Relaxed structures from a DFT study of CHOH adsorbed on Rh(211)

They can include metastable forms and reference structures, such as a clean host or a free molecule. Learned potentials proposed many of the starting structures, and made any amorphous part.

A slab (CH2ORh72), relaxed in rev-vdW-DF2 with the first 36 atoms held:
76
Lattice="10.4379 0 0 -2.0876 10.227 0 0 0 25" pbc="T T F"
Rh 9.394 0.852 6
Rh 7.307 2.557 6
Rh 5.219 4.261 6
Rh 3.131 5.966 6
Rh 1.044 7.67 6
Rh -1.044 9.375 6
Rh 3.479 0 6.778
Rh 1.392 1.704 6.778
Rh -0.696 3.409 6.778
Rh 7.654 5.114 6.778
Rh 5.567 6.818 6.778
Rh 3.479 8.523 6.778
Rh 5.915 0.852 7.556
Rh 3.827 2.557 7.556
Rh 1.74 4.261 7.556
Rh -0.348 5.966 7.556
Rh 8.002 7.67 7.556
Rh 5.915 9.375 7.556
Rh 0 0 8.334
Rh 8.35 1.704 8.334
Rh 6.263 3.409 8.334
Rh 4.175 5.114 8.334
Rh 2.088 6.818 8.334
Rh 0 8.523 8.334
Rh 2.436 0.852 9.112
Rh 0.348 2.557 9.112
Rh 8.698 4.261 9.112
Rh 6.611 5.966 9.112
Rh 4.523 7.67 9.112
Rh 2.436 9.375 9.112
Rh 6.959 0 9.89
Rh 4.871 1.704 9.89
Rh 2.783 3.409 9.89
Rh 0.696 5.114 9.89
Rh -1.392 6.818 9.89
Rh 6.959 8.523 9.89
Rh 9.383 0.837 10.656
Rh 7.297 2.543 10.653
Rh 5.208 4.247 10.656
Rh 3.12 5.954 10.653
Rh 1.031 7.656 10.656
Rh -1.054 9.362 10.657
Rh 1.371 1.685 11.398
Rh 9.725 3.383 11.399
Rh 7.636 5.086 11.398
Rh 5.544 6.794 11.398
Rh 3.457 8.5 11.399
Rh 1.376 10.203 11.398
Rh 5.92 0.856 12.174
Rh 3.828 2.558 12.176
Rh 1.742 4.267 12.174
Rh -0.349 5.959 12.181
Rh 8.001 7.669 12.174
Rh 5.909 9.372 12.181
Rh 8.344 1.699 13.037
Rh 6.264 3.402 13.034
Rh 4.168 5.113 13.034
Rh 2.084 6.811 13.037
Rh -0.002 8.52 13.045
Rh 8.348 10.224 13.045
Rh 2.412 0.824 13.684
Rh 0.339 2.545 13.701
Rh 8.693 4.249 13.698
Rh 6.605 5.959 13.694
Rh 4.512 7.662 13.698
Rh 2.426 9.364 13.701
Rh 0.665 5.067 14.416
Rh 9.008 6.773 14.413
Rh 6.923 8.476 14.413
Rh 4.831 10.188 14.416
Rh 4.81 1.682 14.48
Rh 2.774 3.345 14.48
H 5.369 4.441 15.601
C 4.171 2.977 15.924
O 4.976 3.961 16.376
H 3.738 2.447 16.795

A slab (CH2ORh72), relaxed in rev-vdW-DF2 with the first 36 atoms held:
76
Lattice="10.4379 0 0 -2.0876 10.227 0 0 0 25" pbc="T T F"
Rh 9.394 0.852 6
Rh 7.307 2.557 6
Rh 5.219 4.261 6
Rh 3.131 5.966 6
Rh 1.044 7.67 6
Rh -1.044 9.375 6
Rh 3.479 0 6.778
Rh 1.392 1.704 6.778
Rh -0.696 3.409 6.778
Rh 7.654 5.114 6.778
Rh 5.567 6.818 6.778
Rh 3.479 8.523 6.778
Rh 5.915 0.852 7.556
Rh 3.827 2.557 7.556
Rh 1.74 4.261 7.556
Rh -0.348 5.966 7.556
Rh 8.002 7.67 7.556
Rh 5.915 9.375 7.556
Rh 0 0 8.334
Rh 8.35 1.704 8.334
Rh 6.263 3.409 8.334
Rh 4.175 5.114 8.334
Rh 2.088 6.818 8.334
Rh 0 8.523 8.334
Rh 2.436 0.852 9.112
Rh 0.348 2.557 9.112
Rh 8.698 4.261 9.112
Rh 6.611 5.966 9.112
Rh 4.523 7.67 9.112
Rh 2.436 9.375 9.112
Rh 6.959 0 9.89
Rh 4.871 1.704 9.89
Rh 2.783 3.409 9.89
Rh 0.696 5.114 9.89
Rh -1.392 6.818 9.89
Rh 6.959 8.523 9.89
Rh 9.383 0.843 10.646
Rh 3.123 5.954 10.645
Rh 7.293 2.541 10.657
Rh 5.207 4.244 10.657
Rh 1.028 7.656 10.659
Rh -1.055 9.359 10.658
Rh 1.373 1.677 11.393
Rh 9.723 3.389 11.395
Rh 7.633 5.088 11.404
Rh 5.552 6.795 11.395
Rh 3.458 8.499 11.39
Rh 1.359 10.186 11.411
Rh 5.909 0.85 12.177
Rh 3.825 2.55 12.175
Rh 1.742 4.262 12.172
Rh -0.348 5.963 12.178
Rh 8.004 7.67 12.18
Rh 5.915 9.375 12.171
Rh 10.434 0.006 13.03
Rh 8.353 1.693 13.034
Rh 6.265 3.409 13.035
Rh 4.163 5.112 13.031
Rh 2.095 6.818 13.022
Rh 0.018 8.535 13.2
Rh 2.436 0.876 13.701
Rh 0.335 2.549 13.693
Rh 8.69 4.237 13.702
Rh 6.581 5.95 13.704
Rh 4.514 7.655 13.69
Rh 2.462 9.377 13.703
Rh 4.848 1.676 14.418
Rh 2.751 3.379 14.414
Rh 0.67 5.048 14.408
Rh 9.011 6.776 14.422
Rh 6.899 8.483 14.404
Rh 4.848 10.188 14.413
C -0.192 8.216 15.22
H -1.469 9.613 15.544
H 0.686 7.79 15.736
O -0.727 9.165 16.031

A slab (CH2ORh72), relaxed in rev-vdW-DF2 with the first 36 atoms held:
76
Lattice="10.4379 0 0 -2.0876 10.227 0 0 0 25" pbc="T T F"
Rh 9.394 0.852 6
Rh 7.307 2.557 6
Rh 5.219 4.261 6
Rh 3.131 5.966 6
Rh 1.044 7.67 6
Rh -1.044 9.375 6
Rh 3.479 0 6.778
Rh 1.392 1.704 6.778
Rh -0.696 3.409 6.778
Rh 7.654 5.114 6.778
Rh 5.567 6.818 6.778
Rh 3.479 8.523 6.778
Rh 5.915 0.852 7.556
Rh 3.827 2.557 7.556
Rh 1.74 4.261 7.556
Rh -0.348 5.966 7.556
Rh 8.002 7.67 7.556
Rh 5.915 9.375 7.556
Rh 0 0 8.334
Rh 8.35 1.704 8.334
Rh 6.263 3.409 8.334
Rh 4.175 5.114 8.334
Rh 2.088 6.818 8.334
Rh 0 8.523 8.334
Rh 2.436 0.852 9.112
Rh 0.348 2.557 9.112
Rh 8.698 4.261 9.112
Rh 6.611 5.966 9.112
Rh 4.523 7.67 9.112
Rh 2.436 9.375 9.112
Rh 6.959 0 9.89
Rh 4.871 1.704 9.89
Rh 2.783 3.409 9.89
Rh 0.696 5.114 9.89
Rh -1.392 6.818 9.89
Rh 6.959 8.523 9.89
Rh 9.383 0.838 10.658
Rh 7.295 2.541 10.657
Rh 5.21 4.248 10.654
Rh 3.121 5.953 10.659
Rh 1.033 7.658 10.654
Rh -1.056 9.36 10.657
Rh 1.375 1.68 11.396
Rh 9.721 3.388 11.396
Rh 7.637 5.087 11.398
Rh 5.55 6.792 11.396
Rh 3.458 8.5 11.396
Rh 1.369 10.205 11.398
Rh 5.908 0.851 12.181
Rh 3.832 2.559 12.174
Rh 1.74 4.261 12.181
Rh -0.346 5.971 12.174
Rh 8.002 7.663 12.181
Rh 5.911 9.37 12.176
Rh 8.348 1.701 13.047
Rh 6.257 3.404 13.038
Rh 4.175 5.107 13.033
Rh 2.082 6.817 13.033
Rh -0.003 8.515 13.038
Rh 8.347 10.224 13.047
Rh 2.424 0.837 13.7
Rh 0.323 2.526 13.683
Rh 8.685 4.247 13.7
Rh 6.605 5.954 13.696
Rh 4.515 7.66 13.693
Rh 2.425 9.367 13.696
Rh 4.829 1.665 14.415
Rh 9.016 6.768 14.415
Rh 6.92 8.477 14.414
Rh 4.834 10.181 14.413
Rh 2.728 3.388 14.476
Rh 0.685 5.055 14.477
C 2.045 4.634 15.934
H 2.721 5.462 16.206
H 0.974 3.325 16.838
O 1.576 4.059 17.078

A slab (CH2ORh72), relaxed in rev-vdW-DF2 with the first 36 atoms held:
76
Lattice="10.4379 0 0 -2.0876 10.227 0 0 0 25" pbc="T T F"
Rh 9.394 0.852 6
Rh 7.307 2.557 6
Rh 5.219 4.261 6
Rh 3.131 5.966 6
Rh 1.044 7.67 6
Rh -1.044 9.375 6
Rh 3.479 0 6.778
Rh 1.392 1.704 6.778
Rh -0.696 3.409 6.778
Rh 7.654 5.114 6.778
Rh 5.567 6.818 6.778
Rh 3.479 8.523 6.778
Rh 5.915 0.852 7.556
Rh 3.827 2.557 7.556
Rh 1.74 4.261 7.556
Rh -0.348 5.966 7.556
Rh 8.002 7.67 7.556
Rh 5.915 9.375 7.556
Rh 0 0 8.334
Rh 8.35 1.704 8.334
Rh 6.263 3.409 8.334
Rh 4.175 5.114 8.334
Rh 2.088 6.818 8.334
Rh 0 8.523 8.334
Rh 2.436 0.852 9.112
Rh 0.348 2.557 9.112
Rh 8.698 4.261 9.112
Rh 6.611 5.966 9.112
Rh 4.523 7.67 9.112
Rh 2.436 9.375 9.112
Rh 6.959 0 9.89
Rh 4.871 1.704 9.89
Rh 2.783 3.409 9.89
Rh 0.696 5.114 9.89
Rh -1.392 6.818 9.89
Rh 6.959 8.523 9.89
Rh 9.382 0.837 10.657
Rh 7.297 2.543 10.655
Rh 5.208 4.248 10.659
Rh 3.12 5.954 10.655
Rh 1.031 7.655 10.657
Rh -1.055 9.361 10.659
Rh 1.371 1.684 11.396
Rh 9.725 3.382 11.398
Rh 7.637 5.088 11.397
Rh 5.545 6.796 11.397
Rh 3.457 8.5 11.398
Rh 1.375 10.203 11.396
Rh 5.919 0.855 12.173
Rh 3.827 2.557 12.182
Rh 1.741 4.266 12.173
Rh -0.348 5.958 12.181
Rh 7.999 7.666 12.176
Rh 5.908 9.373 12.181
Rh 8.344 1.699 13.039
Rh 6.262 3.402 13.034
Rh 4.169 5.112 13.034
Rh 2.084 6.811 13.039
Rh -0.003 8.519 13.047
Rh 8.347 10.223 13.047
Rh 2.41 0.821 13.684
Rh 0.335 2.542 13.7
Rh 8.692 4.249 13.696
Rh 6.602 5.956 13.693
Rh 4.512 7.662 13.696
Rh 2.424 9.359 13.7
Rh 0.666 5.064 14.415
Rh 9.008 6.772 14.414
Rh 6.921 8.476 14.414
Rh 4.828 10.188 14.415
Rh 4.815 1.682 14.478
Rh 2.772 3.35 14.478
C 4.118 2.913 15.941
H 4.793 3.739 16.229
H 3.041 1.594 16.824
O 3.639 2.327 17.076

A slab (CH2ORh72), relaxed in rev-vdW-DF2 with the first 36 atoms held:
76
Lattice="10.4379 0 0 -2.0876 10.227 0 0 0 25" pbc="T T F"
Rh 9.394 0.852 6
Rh 7.307 2.557 6
Rh 5.219 4.261 6
Rh 3.131 5.966 6
Rh 1.044 7.67 6
Rh -1.044 9.375 6
Rh 3.479 0 6.778
Rh 1.392 1.704 6.778
Rh -0.696 3.409 6.778
Rh 7.654 5.114 6.778
Rh 5.567 6.818 6.778
Rh 3.479 8.523 6.778
Rh 5.915 0.852 7.556
Rh 3.827 2.557 7.556
Rh 1.74 4.261 7.556
Rh -0.348 5.966 7.556
Rh 8.002 7.67 7.556
Rh 5.915 9.375 7.556
Rh 0 0 8.334
Rh 8.35 1.704 8.334
Rh 6.263 3.409 8.334
Rh 4.175 5.114 8.334
Rh 2.088 6.818 8.334
Rh 0 8.523 8.334
Rh 2.436 0.852 9.112
Rh 0.348 2.557 9.112
Rh 8.698 4.261 9.112
Rh 6.611 5.966 9.112
Rh 4.523 7.67 9.112
Rh 2.436 9.375 9.112
Rh 6.959 0 9.89
Rh 4.871 1.704 9.89
Rh 2.783 3.409 9.89
Rh 0.696 5.114 9.89
Rh -1.392 6.818 9.89
Rh 6.959 8.523 9.89
Rh 9.382 0.839 10.657
Rh 7.297 2.546 10.659
Rh 5.207 4.247 10.659
Rh 3.118 5.953 10.656
Rh 1.036 7.66 10.655
Rh -1.054 9.359 10.656
Rh 1.37 1.682 11.397
Rh 9.727 3.393 11.409
Rh 7.64 5.095 11.406
Rh 5.546 6.791 11.394
Rh 3.463 8.507 11.395
Rh 1.375 10.211 11.395
Rh 5.911 0.855 12.18
Rh 3.822 2.561 12.183
Rh 1.731 4.258 12.185
Rh -0.341 5.97 12.187
Rh 8.003 7.655 12.174
Rh 5.913 9.373 12.177
Rh 8.351 1.703 13.047
Rh 6.256 3.41 13.049
Rh 4.162 5.113 13.031
Rh 2.084 6.83 13.023
Rh 0.006 8.516 13.028
Rh 8.347 10.214 13.034
Rh 2.43 0.836 13.695
Rh 0.352 2.505 13.689
Rh 6.562 5.965 13.687
Rh 4.514 7.668 13.694
Rh 2.43 9.373 13.7
Rh 8.654 4.21 13.766
Rh 4.834 1.661 14.418
Rh 2.75 3.354 14.448
Rh 6.921 8.48 14.416
Rh 4.833 10.187 14.416
Rh 0.711 5.072 14.501
Rh 8.99 6.825 14.485
C -1.035 5.105 15.405
H 1.895 4.402 15.605
O 9.116 4.796 16.672
H 8.143 4.77 16.802
